Relaxed surfaces of LaYO2CN2 (Pbam)

Miller indices refer to the conventional cell with roughly a = 5.6 Å, b = 5.6 Å, c = 11.9 Å. A slab's termination, or an adsorbate's site, needn't be the most stable one. Unless it was free, the lattice is the bulk crystal's, which may come from another functional.

A (001) slab (4 C, 4 La, 8 N, 8 O and 4 Y atoms), relaxed in r2SCAN+rVV10:
28
Lattice="5.5758 0 0 0 5.7217 0 0 0 27.5537" pbc="T T F"
C 2.788 0 8.12
N 1.946 0.9 8.155
N 3.63 4.822 8.155
La 0 0 9.642
La 2.788 2.861 9.66
O 4.193 1.399 10.845
O 1.383 4.322 10.845
O 1.387 1.481 11.003
O 4.189 4.241 11.003
Y 2.788 0 11.979
Y 0 2.861 12.025
N 3.831 2.211 13.729
C 2.788 2.861 13.726
N 1.744 3.511 13.729
C 0 0 13.828
N 1.044 0.65 13.825
N 4.532 5.072 13.825
Y 2.788 0 15.528
Y 0 2.861 15.574
O 4.175 1.38 16.551
O 1.401 4.342 16.551
O 1.405 1.462 16.709
O 4.171 4.26 16.709
La 0 0 17.894
La 2.788 2.861 17.911
N 4.733 1.961 19.398
C 0 2.861 19.433
N 0.842 3.761 19.398

A (113) slab (16 C, 16 La, 32 N, 32 O and 16 Y atoms), relaxed in r2SCAN+rVV10 with the first 56 atoms held:
112
Lattice="7.9892 0 0 3.6851 16.8953 0 0 0 25.8184" pbc="T T F"
N 5.928 10.687 10.636
N 4.388 2.215 10.66
O 1.966 6.235 10.68
O 6.023 6.184 10.73
O 7.871 14.819 10.91
O 3.804 14.861 10.868
N 1.289 1.597 11.275
Y 2.049 4.036 11.352
Y 6.043 4.036 11.352
La 3.891 12.536 11.404
La 7.886 12.536 11.404
C 4.098 1.369 11.501
C 8.092 1.369 11.501
N 3.173 9.83 11.488
C 5.94 9.817 11.501
N 8.708 9.803 11.515
C 9.935 9.817 11.501
La 3.995 7.097 11.598
La 7.989 7.097 11.598
N 6.907 1.141 11.728
Y 5.837 15.597 11.651
Y 9.832 15.597 11.651
O 4.01 4.815 12.092
O 8.077 4.772 12.134
N 3.807 0.523 12.343
O 5.858 13.449 12.272
O 9.914 13.399 12.322
N 5.953 8.946 12.367
O 2.131 3.353 13.546
O 6.064 3.403 13.496
N 2.036 7.855 13.452
N 4.182 16.279 13.475
O 3.979 11.987 13.726
O 7.901 12.03 13.684
N 9.072 15.661 14.09
Y 2.152 1.205 14.167
Y 6.147 1.205 14.167
La 3.995 9.705 14.22
La 7.989 9.705 14.22
C 2.049 6.985 14.317
N 4.816 6.972 14.331
C 6.043 6.985 14.317
N 7.271 6.999 14.304
C 3.891 15.433 14.317
C 7.886 15.433 14.317
La 4.098 4.266 14.414
La 8.092 4.266 14.414
Y 5.94 12.766 14.467
Y 9.935 12.766 14.467
N 6.7 15.205 14.544
O 8.108 1.983 14.908
O 4.186 1.941 14.95
O 6.023 10.567 15.138
O 9.956 10.618 15.088
N 2.061 6.115 15.183
N 3.601 14.586 15.159
O 9.92 9.04 7.946
O 5.917 9.086 7.895
N 9.863 13.746 7.899
O 4.137 0.713 8.042
N 3.906 5.422 8
N 7.844 5.457 7.956
O 8.134 0.754 8.204
C 3.237 4.509 8.465
C 7.425 4.484 8.557
Y 1.903 6.944 8.601
Y 5.914 6.972 8.6
La 3.779 15.324 8.614
La 7.888 15.268 8.592
La 3.916 9.98 8.716
La 7.922 9.986 8.705
N 4.656 12.739 8.737
C 5.884 12.723 8.707
N 7.114 12.695 8.705
C 9.875 12.782 8.651
Y 2.166 1.356 8.89
Y 6.057 1.392 8.898
N 2.479 3.666 8.968
N 6.948 3.538 9.208
O 3.968 7.79 9.391
O 7.898 7.8 9.382
N 9.883 11.826 9.441
O 5.869 16.091 9.472
O 9.783 16.213 9.518
O 6.195 0.589 16.301
O 2.12 0.71 16.346
N 6.095 4.976 16.377
O 4.021 9.012 16.427
O 8.081 9.002 16.437
N 9.03 13.264 16.611
N 5.51 13.136 16.851
Y 5.823 15.446 16.928
Y 9.921 15.41 16.92
C 2.105 4.079 17.111
N 3.333 4.063 17.082
N 8.865 4.107 17.114
La 4.073 6.822 17.102
La 8.056 6.816 17.113
La 4.21 1.478 17.205
La 8.09 1.534 17.226
C 6.103 4.02 17.168
Y 10.064 9.83 17.219
Y 6.087 9.858 17.217
C 8.554 12.318 17.262
C 4.752 12.293 17.354
O 7.844 16.048 17.614
N 4.084 11.38 17.818
O 3.852 16.089 17.777
N 6.115 3.056 17.919
O 2.072 7.715 17.924
O 6.058 7.762 17.872
N 8.135 11.345 17.862

A (113) slab (24 C, 24 La, 48 N, 48 O and 24 Y atoms), relaxed in r2SCAN+rVV10 with the first 56 atoms held:
168
Lattice="7.9892 0 0 3.6851 16.8953 0 0 0 31.4501" pbc="T T F"
O 2.131 3.353 13.546
O 6.064 3.403 13.496
N 2.036 7.855 13.452
N 4.182 16.279 13.475
O 3.979 11.987 13.726
O 7.901 12.03 13.684
N 9.072 15.661 14.09
Y 2.152 1.205 14.167
Y 6.147 1.205 14.167
La 3.995 9.705 14.22
La 7.989 9.705 14.22
C 2.049 6.985 14.317
N 4.816 6.972 14.331
C 6.043 6.985 14.317
N 7.271 6.999 14.304
C 3.891 15.433 14.317
C 7.886 15.433 14.317
La 4.098 4.266 14.414
La 8.092 4.266 14.414
Y 5.94 12.766 14.467
Y 9.935 12.766 14.467
N 6.7 15.205 14.544
O 8.108 1.983 14.908
O 4.186 1.941 14.95
O 6.023 10.567 15.138
O 9.956 10.618 15.088
N 2.061 6.115 15.183
N 3.601 14.586 15.159
O 2.173 0.572 16.312
N 6.134 5.024 16.268
N 8.28 13.448 16.291
O 6.229 0.521 16.362
O 4.01 9.198 16.5
O 8.077 9.156 16.542
N 5.18 12.829 16.906
La 4.098 6.873 17.036
La 8.092 6.873 17.036
Y 5.94 15.268 16.983
Y 9.935 15.268 16.983
N 0.925 4.14 17.147
C 2.152 4.154 17.133
N 3.379 4.167 17.119
C 6.147 4.154 17.133
C 3.995 12.601 17.133
C 7.989 12.601 17.133
La 4.201 1.434 17.23
La 8.196 1.434 17.23
Y 6.043 9.934 17.283
Y 10.038 9.934 17.283
N 2.809 12.374 17.36
O 7.901 16.047 17.724
O 3.979 16.005 17.766
O 6.064 7.786 17.904
N 6.159 3.284 17.998
O 2.131 7.736 17.954
N 7.699 11.755 17.975
O 5.9 9.083 7.838
O 9.894 9.036 7.897
N 9.904 13.747 7.863
N 3.883 5.478 7.96
N 7.83 5.476 7.981
O 4.202 0.705 8.085
O 0.179 0.75 8.219
C 3.246 4.546 8.433
C 7.376 4.507 8.565
Y 1.876 6.949 8.592
Y 5.88 6.98 8.586
La 3.898 9.986 8.639
La 7.903 9.987 8.64
C 9.904 12.785 8.614
La 3.825 15.331 8.631
La 7.945 15.276 8.622
N 4.678 12.721 8.72
C 5.906 12.72 8.697
N 7.135 12.704 8.703
Y 2.209 1.359 8.893
N 2.516 3.689 8.948
Y 6.104 1.372 8.975
N 6.856 3.573 9.196
O 3.942 7.832 9.387
O 7.872 7.83 9.393
N 9.901 11.827 9.405
O 5.917 16.085 9.493
O 9.844 16.173 9.561
N 5.945 10.656 10.569
N 4.343 2.205 10.698
O 5.955 6.219 10.7
O 1.961 6.265 10.674
O 3.869 14.844 10.891
O 7.942 14.8 10.942
N 1.226 1.714 11.117
Y 2.069 4.057 11.335
C 8.053 1.434 11.394
Y 5.979 4.064 11.369
La 3.924 12.486 11.362
La 7.926 12.487 11.368
C 4.022 1.364 11.532
C 5.952 9.815 11.461
N 3.182 9.884 11.458
N 8.716 9.853 11.486
C 9.943 9.87 11.468
La 7.956 7.121 11.601
La 3.965 7.169 11.602
N 6.882 1.16 11.662
Y 5.901 15.511 11.671
Y 9.913 15.528 11.717
O 8.052 4.754 12.076
O 3.992 4.854 12.111
O 5.894 13.398 12.265
O 9.951 13.363 12.321
N 3.694 0.515 12.36
N 5.957 8.978 12.363
N 2.238 2.161 19.087
N 4.501 10.624 19.09
O 9.919 14.671 19.129
O 5.986 14.636 19.185
O 4.203 6.285 19.339
O 8.133 6.385 19.374
Y 9.957 12.506 19.733
La 4.23 3.97 19.848
La 8.228 4.018 19.85
N 9.303 9.979 19.788
Y 5.979 12.523 19.779
C 4.173 9.775 19.918
C 2.244 1.324 19.989
N 5.013 1.255 19.993
C 6.242 1.269 19.982
N 7.469 1.286 19.964
Y 2.216 7.075 20.081
Y 6.127 7.082 20.115
C 8.132 9.705 20.056
La 3.954 15.548 20.082
La 7.956 15.548 20.088
N 6.969 9.425 20.333
O 3.939 13.234 20.508
O 8.011 13.19 20.559
O 2.24 4.92 20.75
O 6.234 4.874 20.776
N 3.852 8.934 20.752
N 2.251 0.483 20.881
O 10.026 11.862 21.889
O 5.964 11.95 21.957
N 9.969 16.207 22.045
O 4.253 3.307 22.063
O 8.313 3.309 22.057
N 9.329 7.566 22.254
N 5.68 7.45 22.502
Y 10.08 9.767 22.475
Y 5.987 9.78 22.557
N 4.745 15.331 22.747
N 7.203 15.313 22.73
La 0.293 1.152 22.81
La 4.298 1.153 22.811
La 8.056 12.703 22.819
La 3.936 12.759 22.828
C 9.966 15.249 22.836
C 5.975 15.314 22.753
Y 2.316 4.159 22.864
Y 6.32 4.19 22.858
C 8.809 6.632 22.885
C 4.95 6.593 23.017
O 8.016 10.389 23.231
O 3.993 10.434 23.365
N 4.313 5.661 23.49
N 8.354 5.663 23.469
O 2.296 2.056 23.613
O 6.291 2.103 23.554
N 9.966 14.287 23.587
